Relaxed surfaces of ThSiSe (I4/mmm)

Miller indices refer to the conventional cell with roughly a = 4.0 Å, c = 17.5 Å. A slab's termination, or an adsorbate's site, needn't be the most stable one. Unless it was free, the lattice is the bulk crystal's, which may come from another functional.

A (001) slab (4 Se, 4 Si and 4 Th atoms), relaxed in r2SCAN with the first 4 atoms held:
12
Lattice="4.0024 0 0 0 4.0024 0 0 0 31.1912" pbc="T T F"
Th 2.001 2.001 13.47
Se 0 0 14.508
Se 2.001 2.001 16.683
Th 0 0 17.722
Se 0 0 7.737
Th 2.001 2.001 8.864
Si 2.001 0 11.158
Si 0 2.001 11.158
Si 2.001 0 20.033
Si 0 2.001 20.033
Th 0 0 22.328
Se 2.001 2.001 23.454

A (112) slab (10 Se, 10 Si and 10 Th atoms), relaxed in r2SCAN with the first 8 atoms held:
30
Lattice="5.6603 0 0 0 9.3136 0 0 0 27.6974" pbc="T T F"
Th 0 5.392 11.798
Th 0 0.481 13.203
Se 2.83 1.471 13.518
Si 1.415 7.164 13.849
Si 4.245 7.164 13.849
Se 0 3.543 14.179
Th 2.83 4.532 14.495
Th 2.83 8.935 15.899
Se 2.83 3.048 7.881
Th 0 2.169 8.066
Se 0 5.188 8.685
Si 1.218 8.807 8.805
Si 4.442 8.807 8.805
Th 2.83 6.243 9.054
Th 2.83 1.41 10.541
Se 0 2.385 10.888
Si 1.573 8.019 11.156
Si 4.088 8.019 11.156
Se 2.83 4.438 11.434
Se 0 0.575 16.263
Si 1.258 6.308 16.541
Si 4.403 6.308 16.541
Se 2.83 2.628 16.809
Th 0 3.604 17.156
Th 0 8.084 18.644
Si 1.612 5.52 18.892
Si 4.048 5.52 18.892
Se 2.83 9.139 19.012
Th 2.83 2.844 19.631
Se 0 1.966 19.817

A (213) slab (24 Se, 24 Si and 24 Th atoms), relaxed in r2SCAN with the first 30 atoms held:
72
Lattice="9.3136 0 0 1.72 17.8167 0 0 0 25.8994" pbc="T T F"
Se 4.051 0.508 11.123
Se 4.911 9.416 11.123
Si 1.29 7.968 11.236
Si 2.15 16.876 11.236
Se 6.983 6.519 11.35
Se 7.843 15.427 11.35
Th 7.972 3.726 11.906
Th 8.832 12.634 11.906
Si 1.29 5.27 12.093
Si 2.15 14.179 12.093
Th 3.921 6.815 12.281
Th 4.781 15.723 12.281
Se 4.911 4.022 12.836
Se 5.771 12.93 12.836
Si 1.29 2.573 12.95
Si 2.15 11.481 12.95
Se 6.983 1.124 13.063
Se 7.843 10.032 13.063
Th 8.832 7.24 13.619
Th 9.692 16.148 13.619
Si 2.15 8.784 13.806
Si 3.01 17.692 13.806
Th 3.921 1.42 13.994
Th 4.781 10.328 13.994
Se 5.771 7.535 14.55
Se 6.631 16.443 14.55
Si 2.15 6.086 14.663
Si 3.01 14.995 14.663
Se 7.843 4.638 14.776
Se 8.703 13.546 14.776
Se 6.97 17.215 7.775
Se 6.086 8.368 7.884
Si 9.137 0.593 8.108
Th 7.071 5.746 8.668
Th 7.947 14.655 8.672
Th 4.138 17.409 8.904
Si 9.819 7.145 9.038
Th 3.136 8.544 8.987
Si 10.666 16.13 9.065
Se 4.984 14.685 9.337
Se 4.075 5.862 9.356
Se 7.116 11.94 9.435
Se 6.135 3.111 9.489
Si 1.403 13.682 9.739
Si 0.509 4.809 9.758
Th 6.992 0.31 10.128
Th 7.923 9.199 10.181
Si 0.493 1.48 10.332
Th 3.014 3.338 10.587
Si 1.399 10.499 10.581
Th 3.912 12.264 10.617
Th 8.841 1.791 15.283
Si 2.042 3.555 15.319
Th 9.74 10.716 15.312
Si 2.947 12.574 15.568
Th 4.831 4.855 15.718
Th 5.762 13.744 15.771
Si 2.931 9.245 16.142
Si 2.037 0.372 16.161
Se 6.618 10.943 16.41
Se 5.638 2.114 16.464
Se 8.678 8.192 16.543
Se 9.49 17.186 16.562
Si 3.808 15.741 16.835
Th 9.618 5.51 16.913
Si 2.935 6.909 16.861
Th 10.336 14.462 16.996
Th 5.683 8.308 17.231
Th 6.527 17.216 17.227
Si 3.617 13.461 17.791
Se 6.667 5.686 18.015
Se 7.504 14.656 18.125

A (101) slab (16 Se, 16 Si and 16 Th atoms), relaxed in r2SCAN with the first 22 atoms held:
48
Lattice="8.0049 0 0 -2.0012 9.0961 0 0 0 31.2375" pbc="T T F"
Se 2.001 2.827 12.451
Se 6.004 2.827 12.451
Th 2.001 5.962 13.158
Th 6.004 5.962 13.158
Si 0 8.215 13.667
Si 4.002 8.215 13.667
Th 0 1.373 14.175
Th 4.002 1.373 14.175
Se 0 4.508 14.882
Se 4.002 4.508 14.882
Si 2.001 7.775 15.619
Si 6.004 7.775 15.619
Se 2.001 1.946 16.356
Se 6.004 1.946 16.356
Th 2.001 5.081 17.063
Th 6.004 5.081 17.063
Si 0 7.335 17.571
Si 4.002 7.335 17.571
Th 0 0.493 18.079
Th 4.002 0.493 18.079
Se 0 3.628 18.786
Se 4.002 3.628 18.786
Si -0.002 0.186 8.129
Se 5.927 3.737 8.454
Se 2.058 3.947 8.523
Th 5.998 6.627 9.31
Th 2.01 6.847 9.444
Si -0.181 9.02 9.778
Si 4.19 9.016 9.798
Th 0.007 2.437 10.096
Th 3.993 2.366 10.188
Se 0.017 5.418 11.026
Se 3.988 5.37 11.034
Si 6.011 8.693 11.566
Si 2.009 8.659 11.81
Si 5.996 6.891 19.428
Si 1.994 6.857 19.672
Se 1.984 1.036 20.212
Se 6.018 1.084 20.203
Th 6.013 4.089 21.049
Th 1.994 4.017 21.141
Si 3.815 6.535 21.44
Si 0.181 6.53 21.459
Th 5.995 8.704 21.793
Th 2.006 8.923 21.927
Se -0.056 2.508 22.715
Se 4.079 2.717 22.783
Si 2.004 6.269 23.109

A (325) slab (20 Se, 20 Si and 20 Th atoms), relaxed in r2SCAN with the first 21 atoms held:
60
Lattice="9.3136 0 0 0.86 14.4054 0 0 0 26.3342" pbc="T T F"
Th 0.481 4.419 11.208
Si 7.164 2.908 11.578
Th 4.532 1.398 11.948
Se 1.471 7.141 12.048
Si 7.164 5.689 12.108
Se 3.543 4.237 12.167
Th 9.795 9.98 12.268
Si 7.164 8.469 12.637
Th 4.532 6.958 13.007
Se 1.471 12.701 13.107
Se 3.543 9.797 13.227
Si 7.164 11.249 13.167
Th 8.935 1.135 13.327
Si 7.164 14.029 13.697
Th 4.532 12.518 14.067
Si 6.304 2.404 14.227
Se 0.611 3.856 14.167
Se 2.683 0.952 14.286
Th 8.935 6.695 14.387
Si 6.304 5.184 14.756
Th 3.672 3.673 15.126
Se 3.228 13.729 7.751
Th 1.351 2.007 8.291
Se 2.146 4.851 8.624
Si 7.947 0.647 8.759
Se 4.351 2.025 8.919
Th 6.136 13.695 8.869
Si 7.935 3.059 9.21
Th 1.305 7.618 9.3
Se 2.24 10.348 9.719
Si 7.933 6.331 9.811
Th 5.42 4.678 9.861
Se 4.32 7.485 9.937
Th 1.407 13.15 10.141
Si 7.936 8.716 10.274
Si 7.908 11.932 10.663
Th 5.374 10.141 10.924
Si 7.185 0.028 10.998
Se 1.514 1.508 11.056
Se 4.398 13.03 11.104
Se 0.587 9.474 15.202
Se 2.628 6.567 15.277
Si 6.32 8.091 15.317
Th 8.933 12.342 15.436
Si 6.376 10.531 15.922
Si 6.393 13.777 16.065
Th 3.538 9.358 16.228
Se 9.138 0.613 16.383
Si 5.521 1.767 16.51
Th 8.049 3.403 16.471
Se 2.692 12.183 16.548
Th 2.836 0.451 17.043
Si 5.551 5.013 17.151
Se 9.131 5.995 17.438
Si 5.487 7.491 17.501
Th 8.312 8.772 17.531
Se 2.028 3.207 17.701
Th 2.778 6.063 18.045
Si 5.696 9.844 18.225
Se 1.809 8.712 18.669

A (213) slab (12 Se, 12 Si and 12 Th atoms), relaxed in r2SCAN with the first 15 atoms held:
36
Lattice="8.9497 0 0 -0.895 9.2705 0 0 0 25.7861" pbc="T T F"
Se 8.055 3.983 11.123
Si 0.895 0.518 11.236
Se 1.79 6.324 11.35
Th 4.475 7.577 11.906
Si 3.58 0.778 12.093
Th 1.79 3.248 12.281
Se 4.475 4.502 12.836
Si 6.265 1.037 12.95
Se 7.16 6.843 13.063
Th 0.895 8.096 13.619
Si 0 1.296 13.806
Th 7.16 3.767 13.994
Se 0.895 5.02 14.55
Si 2.685 1.555 14.663
Se 3.58 7.361 14.776
Se 0.104 5.276 7.784
Si 7.497 9.028 8.103
Th 2.57 6.471 8.667
Th 0.171 2.439 8.905
Si 0.835 9.06 9.073
Se 2.793 3.518 9.347
Se 5.293 5.831 9.501
Si 4.141 0.067 9.741
Th 7.98 6.932 10.131
Si 7.403 0.343 10.317
Th 5.343 2.695 10.587
Si 5.174 1.689 15.32
Th 6.324 8.647 15.284
Th 3.659 4.349 15.72
Si 8.422 2.023 16.149
Se 6.329 5.435 16.469
Se -0.051 7.827 16.556
Si 1.803 2.254 16.861
Th 2.538 9.029 16.914
Th 0.153 4.832 17.226
Se 2.657 6.084 18.031

A (314) slab (18 Se, 18 Si and 18 Th atoms), relaxed in r2SCAN with the first 20 atoms held:
54
Lattice="9.3136 0 0 1.72 12.5394 0 0 0 27.1708" pbc="T T F"
Se 3.191 12.338 11.461
Se 4.403 5.784 12.058
Th 6.252 11.918 12.343
Si 7.164 0.934 12.368
Th 0.481 2.489 12.394
Si 8.024 7.203 12.368
Se 2.331 8.623 12.679
Se 3.543 2.069 13.275
Si 7.164 3.489 13.585
Th 5.392 8.203 13.56
Si 8.024 9.758 13.585
Th 10.655 11.314 13.611
Se 1.471 4.908 13.896
Se 4.403 10.894 14.492
Th 4.532 4.488 14.777
Si 7.164 6.044 14.803
Th 9.795 7.599 14.828
Si 8.024 12.314 14.803
Se 0.611 1.194 15.113
Se 3.543 7.179 15.709
Se 4.149 10.992 7.779
Th 7.073 10.678 8.835
Th 1.41 0.929 8.906
Se 3.25 7.233 8.897
Si 9.734 12.073 8.947
Si 8.62 5.968 9.036
Se 4.404 0.735 9.581
Th 2.309 9.821 9.906
Th 6.054 6.907 9.976
Si 7.936 1.668 10.12
Se 2.319 3.441 10.113
Si 8.735 8.247 10.075
Se 5.251 9.57 10.855
Th 1.441 6.165 11.06
Si 8.941 11.052 11.115
Th 5.411 3.049 11.156
Si 7.967 4.884 11.186
Si 6.36 2.093 15.985
Th 8.916 3.929 16.015
Th 3.572 0.812 16.111
Si 7.107 8.465 16.056
Se 1.482 9.947 16.316
Se 2.695 3.537 17.058
Si 6.392 5.31 17.051
Si 7.312 11.269 17.096
Th 8.273 0.071 17.195
Th 4.424 9.696 17.265
Se 9.924 6.243 17.589
Si 5.707 1.009 18.135
Si 6.314 7.444 18.224
Th 3.603 6.049 18.265
Th 8.974 8.839 18.336
Se 3.484 12.284 18.274
Se 2.584 8.525 19.392

A (323) slab (20 Se, 20 Si and 20 Th atoms), relaxed in r2SCAN with the first 21 atoms held:
60
Lattice="10.8987 0 0 -2.8145 11.9541 0 0 0 26.4582" pbc="T T F"
Th -2.403 10.336 11.437
Si 4.042 7.987 11.556
Th -0.411 5.639 11.676
Se 0.213 8.566 12.03
Si 5.512 10.343 12.102
Se 2.727 0.166 12.174
Th 3.351 3.094 12.528
Si 9.796 0.746 12.647
Th 2.528 10.351 12.767
Se 5.967 1.325 13.121
Si 0.367 3.102 13.193
Se 5.666 4.879 13.265
Th 6.291 7.807 13.619
Si 1.837 5.458 13.739
Th 8.283 3.109 13.858
Se 8.907 6.037 14.212
Si 3.307 7.814 14.284
Se 8.606 9.591 14.356
Th 1.146 0.565 14.71
Si 4.777 10.17 14.83
Th 0.324 7.822 14.949
Se 7.293 5.15 7.717
Th 7.787 7.947 8.423
Th 9.708 3.644 8.636
Si 3.406 6.208 8.591
Se -0.449 6.417 8.662
Se -0.984 10.017 8.676
Si 4.832 8.085 9.256
Th 2.621 0.851 9.427
Th 1.672 8.325 9.524
Si 6.032 10.239 9.626
Se 2.367 11.142 9.719
Se 4.861 2.63 9.845
Si 10.55 1.062 9.851
Th 5.657 5.442 10.337
Th 7.514 0.814 10.61
Si 0.906 3.061 10.631
Se 8.18 3.77 10.976
Si 2.707 5.884 10.979
Se 7.93 7.334 11.151
Si 8.959 0.304 15.016
Se 0.923 10.823 15.223
Se 3.493 2.382 15.415
Th 4.158 5.365 15.772
Si -0.199 3.125 15.886
Th 6.095 0.732 16.095
Si 1.114 5.125 16.253
Se 6.697 3.624 16.451
Se 6.445 7.082 16.654
Si 2.77 7.911 16.693
Th 7.063 9.973 16.853
Th 9.002 5.359 17.03
Si 4.03 9.933 17.173
Si 8.832 0.776 17.378
Se -1.096 8.168 17.712
Se -1.509 11.721 17.657
Th 1.972 2.602 17.854
Th 1.08 10.176 17.961
Si 9.971 2.724 18.143
Se 4.463 0.985 18.674
